Relaxed structures: P213 RuSi(100) on I-42m Ag2BaGeS4(001)

2 cells of RuSi(100) on 1 of Ag2BaGeS4(001), with [01-1] along [010]; the film is strained by +2.5% and +2.5% in the plane and −2.5% along its normal. The learned potential PET-MAD placed the film on the substrate, for up to three pairs of terminations. DFT then relaxed up to 6 Å on each side of the interface, with the rest of the substrate held and the rest of the film rigid, and the same atoms of each slab alone.

The interface (12 Ag, 6 Ba, 6 Ge, 40 Ru, 24 S and 40 Si atoms), relaxed in r2SCAN+rVV10:
128
Lattice="6.8125 0 0 0 6.8125 0 0 0 60.48" pbc="T T F"
S 5.536 5.429 7.339
S 1.258 1.415 7.352
Ag 6.803 3.42 7.435
Ge 6.805 0.008 8.517
Ba 3.406 3.408 8.778
S 5.498 1.253 9.849
S 1.311 5.57 9.833
Ag 0 3.415 10.539
Ag 3.403 0 10.648
S 2.094 2.119 11.421
S 4.715 4.698 11.423
Ba 0 0 12.652
Ge 3.406 3.406 12.652
S 4.7 2.113 13.903
S 2.113 4.7 13.903
Ag 3.406 0 14.652
Ag 0 3.406 14.652
S 1.293 1.293 15.401
S 5.519 5.519 15.401
Ge 0 0 16.652
Ba 3.406 3.406 16.652
S 5.519 1.293 17.903
S 1.293 5.519 17.903
Ag 3.406 0 18.653
Ag 0 3.406 18.653
S 2.113 2.113 19.402
S 4.7 4.7 19.402
Ba 0 0 20.653
Ge 3.406 3.406 20.653
S 4.7 2.113 21.904
S 2.113 4.7 21.904
Ag 3.406 0 22.653
Ag 0 3.406 22.653
S 1.293 1.293 23.403
S 5.519 5.519 23.403
Ge 0 0 24.654
Ba 3.406 3.406 24.654
S 5.487 1.242 25.935
S 1.226 5.432 25.897
Ag 3.448 6.642 26.671
Ag 6.596 3.457 26.804
S 2.08 2.032 27.058
S 4.552 4.695 27.929
Ba 0.224 0.06 28.633
Ge 3.085 3.134 28.692
S 4.423 1.531 29.587
S 1.311 4.059 29.665
Ag 4.129 5.82 30.368
Ru 5.132 1.59 31.807
Ru 1.805 4.89 31.811
Si 0.638 0.407 31.997
Si 4.086 3.816 32.025
Si 6.747 3.293 32.639
Si 3.289 6.719 32.694
Ru 5.819 5.549 32.816
Ru 2.382 2.159 32.851
Ru 6.778 1.296 34.114
Si 4.463 2.181 34.114
Ru 3.393 4.72 34.128
Si 1.054 5.576 34.099
Si 1.658 2.753 35.007
Si 5.095 6.165 34.989
Ru 5.915 3.851 35.144
Ru 2.495 0.44 35.154
Ru 5.001 1.341 36.322
Ru 1.596 4.749 36.322
Si 0.498 0.47 36.441
Si 3.914 3.882 36.443
Si 6.733 3.303 37.293
Si 3.327 6.71 37.293
Ru 2.466 2.203 37.418
Ru 5.872 5.61 37.418
Ru 6.763 1.314 38.613
Ru 3.356 4.721 38.613
Si 4.454 2.17 38.739
Si 1.048 5.576 38.739
Si 1.633 2.764 39.584
Si 5.039 6.17 39.584
Ru 2.494 0.454 39.708
Ru 5.901 3.86 39.708
Ru 5.014 1.346 40.907
Ru 1.607 4.752 40.907
Si 0.508 0.484 41.028
Si 3.914 3.89 41.028
Si 6.733 3.303 41.876
Si 3.327 6.71 41.876
Ru 2.466 2.203 42.001
Ru 5.872 5.61 42.001
Ru 6.763 1.314 43.196
Ru 3.356 4.721 43.196
Si 4.454 2.17 43.322
Si 1.048 5.576 43.322
Si 1.633 2.764 44.167
Si 5.039 6.17 44.167
Ru 2.494 0.454 44.291
Ru 5.901 3.86 44.291
Ru 5.014 1.346 45.49
Ru 1.607 4.752 45.49
Si 0.508 0.484 45.611
Si 3.914 3.89 45.611
Si 6.733 3.303 46.459
Si 3.327 6.71 46.459
Ru 2.466 2.203 46.585
Ru 5.872 5.61 46.585
Ru 6.763 1.314 47.78
Ru 3.356 4.721 47.78
Si 4.454 2.17 47.906
Si 1.048 5.576 47.906
Si 1.629 2.761 48.741
Si 5.035 6.167 48.741
Ru 2.503 0.441 48.875
Ru 5.91 3.848 48.875
Ru 5.014 1.355 50.064
Ru 1.608 4.761 50.064
Si 0.508 0.516 50.182
Si 3.914 3.922 50.182
Si 6.747 3.27 51.045
Si 3.341 6.676 51.045
Ru 2.442 2.254 51.059
Ru 5.849 5.66 51.059
Ru 6.735 1.21 52.374
Ru 3.328 4.617 52.374
Si 4.488 2.218 52.528
Si 1.082 5.625 52.528
Ru 2.734 0.58 53.199
Si 1.529 2.929 53.173
Ru 6.141 3.987 53.199
Si 4.935 6.335 53.173

The strained slab of P213 RuSi(100) alone (40 Ru and 40 Si atoms), relaxed in r2SCAN+rVV10:
80
Lattice="6.8125 0 0 0 6.8125 0 0 0 34.56" pbc="T T F"
Ru 5.129 1.614 6.625
Ru 1.722 5.02 6.625
Si 0.566 0.399 6.666
Si 3.972 3.806 6.665
Si 0.012 3.328 7.316
Si 3.418 6.734 7.316
Ru 2.401 2.155 7.521
Ru 5.807 5.562 7.521
Ru 6.809 1.311 8.802
Si 4.464 2.212 8.808
Ru 3.402 4.717 8.802
Si 1.058 5.618 8.808
Si 1.679 2.76 9.69
Si 5.085 6.166 9.69
Ru 2.516 0.45 9.827
Ru 5.922 3.856 9.827
Ru 5.014 1.349 11.003
Ru 1.608 4.755 11.003
Si 0.517 0.478 11.125
Si 3.923 3.884 11.125
Si 6.745 3.309 11.976
Si 3.338 6.715 11.976
Ru 2.477 2.209 12.102
Ru 5.883 5.615 12.102
Ru 6.774 1.32 13.296
Ru 3.368 4.726 13.296
Si 4.466 2.176 13.423
Si 1.059 5.582 13.423
Si 1.644 2.77 14.267
Si 5.051 6.176 14.267
Ru 2.506 0.46 14.391
Ru 5.912 3.866 14.391
Ru 5.025 1.352 15.59
Ru 1.619 4.758 15.59
Si 0.519 0.49 15.711
Si 3.925 3.896 15.711
Si 6.745 3.309 16.559
Si 3.338 6.715 16.559
Ru 2.477 2.209 16.685
Ru 5.883 5.615 16.685
Ru 6.774 1.32 17.88
Ru 3.368 4.726 17.88
Si 4.466 2.176 18.006
Si 1.059 5.582 18.006
Si 1.644 2.77 18.851
Si 5.051 6.176 18.851
Ru 2.506 0.46 18.975
Ru 5.912 3.866 18.975
Ru 5.025 1.352 20.173
Ru 1.619 4.758 20.173
Si 0.519 0.49 20.295
Si 3.925 3.896 20.295
Si 6.745 3.309 21.143
Si 3.338 6.715 21.143
Ru 2.477 2.209 21.268
Ru 5.883 5.615 21.268
Ru 6.774 1.32 22.463
Ru 3.368 4.726 22.463
Si 4.466 2.176 22.589
Si 1.059 5.582 22.589
Si 1.64 2.767 23.425
Si 5.047 6.173 23.425
Ru 2.515 0.447 23.558
Ru 5.921 3.854 23.558
Ru 5.025 1.361 24.747
Ru 1.619 4.767 24.747
Si 0.519 0.522 24.866
Si 3.926 3.928 24.866
Ru 2.454 2.26 25.742
Si 6.759 3.276 25.728
Ru 5.86 5.666 25.742
Si 3.353 6.682 25.728
Ru 6.746 1.216 27.058
Ru 3.34 4.623 27.058
Si 4.5 2.224 27.211
Si 1.093 5.631 27.211
Ru 2.746 0.586 27.883
Si 1.54 2.935 27.857
Ru 6.152 3.992 27.883
Si 4.947 6.341 27.857
